Relaxed surfaces of ThBa2Cu2S5 (C2/m)

Miller indices refer to the conventional cell with roughly a = 13.7 Å, b = 4.1 Å, c = 9.4 Å, beta = 116.3°. A slab's termination, or an adsorbate's site, needn't be the most stable one. Unless it was free, the lattice is the bulk crystal's, which may come from another functional.

A (10-1) slab (6 Ba, 6 Cu, 15 S and 3 Th atoms), relaxed in r2SCAN:
30
Lattice="4.1278 0 0 0 12.8357 0 0 0 29.3254" pbc="T T F"
Cu 0 6.434 8.231
S 0 4.119 8.541
S 2.064 7.409 8.584
S 2.064 11.532 9.977
Th 2.064 5.046 10.117
Ba 0 0.934 10.218
Ba 0 9.219 10.309
S 2.064 2.781 11.705
S 0 6.08 11.804
Cu 2.064 11.516 12.281
Cu 0 3.794 12.375
S 2.064 9.257 12.996
S 0 12.498 13.137
Ba 2.064 6.088 14.499
S 0 3.797 14.663
Th 0 10.214 14.663
Ba 2.064 1.505 14.826
S 0 7.931 16.188
S 2.064 11.171 16.33
Cu 0 3.799 16.95
Cu 2.064 8.913 17.044
S 0 1.513 17.522
S 2.064 4.812 17.62
Ba 0 11.21 19.017
Ba 0 6.659 19.108
Th 2.064 2.547 19.208
S 2.064 8.897 19.348
S 2.064 0.184 20.742
S 0 3.474 20.784
Cu 0 1.159 21.095

A (31-1) slab (8 Ba, 8 Cu, 20 S and 4 Th atoms), relaxed in r2SCAN:
40
Lattice="9.195 0 0 3.4467 8.5497 0 0 0 27.167" pbc="T T F"
Cu 2.7 0.145 8.56
S 3.574 2.201 8.62
Ba 4.797 5.07 8.641
S 7.287 6.811 8.737
S 3.914 8.449 8.813
Th 10.072 2.561 9.14
S 10.631 5.329 9.321
Ba 6.248 0.053 9.399
S 7.43 3.169 9.41
Cu 8.371 5.264 10.074
Cu 3.586 2.634 10.954
Ba 5.745 7.644 11.585
S 4.538 4.701 11.703
S 1.376 2.452 11.817
S 4.747 0.928 11.976
Th 11.036 5.25 12.063
S 11.509 8.005 12.33
S 8.351 5.762 12.419
Ba 7.148 2.774 12.546
Cu 9.302 7.827 13.139
Cu 4.526 5.252 14.028
Ba 3.233 1.755 14.621
S 5.477 7.317 14.748
S 2.319 5.074 14.837
Th 11.986 7.829 15.104
S 5.633 3.601 15.191
S 9.005 2.077 15.35
S 9.29 8.378 15.464
Ba 8.083 5.435 15.582
Cu 6.795 1.895 16.213
Cu 5.456 7.815 17.093
S 2.951 1.36 17.757
Ba 4.132 4.476 17.768
S 3.196 7.75 17.846
Th 9.504 1.968 18.027
S 9.914 4.63 18.354
S 6.541 6.268 18.43
S 6.806 2.328 18.547
Ba 9.031 8.009 18.526
Cu 7.681 4.384 18.607

A (100) slab (6 Ba, 6 Cu, 15 S and 3 Th atoms), relaxed in r2SCAN:
30
Lattice="4.1278 0 0 0 9.4394 0 0 0 32.4671" pbc="T T F"
S 0 1.206 8.237
Ba 0 7.522 8.364
S 2.064 4.942 8.529
Cu 2.064 0.915 9.379
Th 0 3.432 9.808
S 2.064 8.22 10.338
Cu 2.064 5.919 10.671
S 2.064 2.25 11.343
S 0 5.463 11.747
Ba 0 9.219 12.355
Ba 2.064 4.585 13.997
S 2.064 7.977 14.444
S 0 1.955 14.841
Cu 0 7.547 15.586
Th 2.064 0.627 16.234
S 0 5.347 16.234
Cu 0 3.146 16.881
S 0 8.738 17.626
S 2.064 2.717 18.023
Ba 2.064 6.109 18.47
Ba 0 1.474 20.112
S 0 5.231 20.72
S 2.064 8.444 21.124
Cu 2.064 4.775 21.796
S 2.064 2.474 22.129
Th 0 7.262 22.659
Cu 2.064 0.339 23.088
S 2.064 5.752 23.938
Ba 0 3.171 24.103
S 0 0.048 24.23
